Relaxed structures: monolayer PtS2 on 1T-TaSe2

The learned potential PET-MAD placed the sheet on the contact. DFT then relaxed the sheet and the contact's outer planes.

The sheet on a slab of the contact (PtS2Se4Ta2), relaxed in r2SCAN+rVV10:
9
Lattice="3.5233 0 0 -1.7616 3.0513 0 0 0 29.0679" pbc="T T F"
Se 0 2.034 7.084
Ta 1.762 1.017 8.705
Se 0 0 10.32
Se 0.004 2.039 13.357
Ta 1.765 1.022 14.977
Se 0.004 0.005 16.592
S 0.006 2.042 19.519
Pt 1.767 1.025 20.759
S 0.006 0.008 22.01

The sheet on a slab of the contact (Pt12S24Se52Ta26), relaxed in r2SCAN+rVV10:
114
Lattice="0 12.205 0 -10.5698 -6.1025 0 0 0 29.7405" pbc="T T F"
Se -10.028 -4.225 7.067
Se -7.589 -1.878 7.067
Se -1.897 -0.469 7.067
Se -5.149 0.469 7.067
Se -8.402 1.408 7.067
Se -2.71 2.817 7.067
Se -5.963 3.755 7.067
Se -9.215 4.694 7.067
Se -0.271 5.164 7.067
Se -3.523 6.103 7.067
Se -6.776 7.041 7.067
Se -1.084 8.45 7.067
Se -4.336 9.389 7.067
Ta -6.234 -3.286 8.752
Ta -9.486 -2.347 8.752
Ta -3.794 -0.939 8.752
Ta -7.047 0 8.752
Ta -10.299 0.939 8.752
Ta -1.355 1.408 8.752
Ta -4.607 2.347 8.752
Ta -7.86 3.286 8.752
Ta -2.168 4.694 8.752
Ta -5.42 5.633 8.752
Ta -8.673 6.572 8.752
Ta -2.981 7.98 8.752
Ta -0.542 10.327 8.752
Se -8.131 -3.755 10.424
Se -5.691 -1.408 10.424
Se -8.944 -0.469 10.424
Se 0 0 10.424
Se -3.252 0.939 10.424
Se -6.505 1.878 10.424
Se -9.757 2.817 10.424
Se -0.813 3.286 10.424
Se -4.065 4.225 10.424
Se -7.318 5.164 10.424
Se -1.626 6.572 10.424
Se -4.878 7.511 10.424
Se -2.439 9.858 10.424
Se -7.531 -1.855 13.432
Se -1.955 -0.499 13.384
Se -5.115 0.433 13.383
Se -2.729 2.741 13.439
Se -1.154 8.489 13.44
Se -4.34 9.434 13.385
Se -10.086 -4.226 13.63
Se -8.394 1.362 13.633
Se -5.888 3.78 13.62
Se -9.245 4.596 13.622
Se -0.283 5.162 13.607
Se -3.509 6.136 13.634
Se -6.859 7.093 13.617
Ta -6.071 -3.094 15.205
Ta -9.242 -2.234 15.198
Ta -3.803 -0.946 15.208
Ta -6.79 -0.067 15.204
Ta -10.536 1.099 15.205
Ta -1.55 1.2 15.204
Ta -4.532 2.092 15.207
Ta -7.626 3.119 15.219
Ta -2.209 4.418 15.204
Ta -5.42 5.918 15.216
Ta -8.949 6.434 15.217
Ta -3.073 8.235 15.211
Ta -0.815 10.371 15.214
Se -8.107 -3.781 16.776
Se -8.933 -0.388 16.782
Se -9.768 2.853 16.788
Se -0.757 3.225 16.778
Se -4.111 4.199 16.785
Se -7.331 5.157 16.814
Se -1.718 6.542 16.789
Se -5.654 -1.406 17.04
Se -0.089 -0.032 16.991
Se -3.279 0.887 17.043
Se -6.449 1.821 16.989
Se -4.882 7.581 16.99
Se -2.489 9.889 17.051
S -7.457 -3.111 20.245
S -5.704 -0.053 20.246
S -2.163 -0.069 20.238
S -7.464 2.993 20.248
S -3.936 2.982 20.243
S -9.206 6.036 20.246
S -5.699 6.029 20.244
S -3.94 9.082 20.235
S -0.412 9.084 20.236
S -9.226 -0.065 20.259
S -0.407 2.984 20.256
S -2.176 6.025 20.251
Pt -9.215 -4.135 21.495
Pt -7.458 -1.08 21.495
Pt -3.935 -1.084 21.474
Pt -9.224 1.971 21.495
Pt -5.7 1.97 21.493
Pt -2.173 1.963 21.49
Pt -7.457 5.02 21.5
Pt -3.937 5.014 21.494
Pt -0.414 5.017 21.503
Pt -5.695 8.069 21.486
Pt -2.176 8.069 21.483
Pt -0.409 11.121 21.483
S -9.218 -2.103 22.747
S -5.691 -2.1 22.73
S -3.936 0.946 22.731
S -0.41 0.945 22.735
S -7.46 0.955 22.743
S -9.221 4.003 22.744
S -5.696 4.003 22.748
S -2.179 3.996 22.744
S -7.455 7.055 22.745
S -3.936 7.053 22.734
S -0.417 7.057 22.742
S -2.175 10.105 22.723
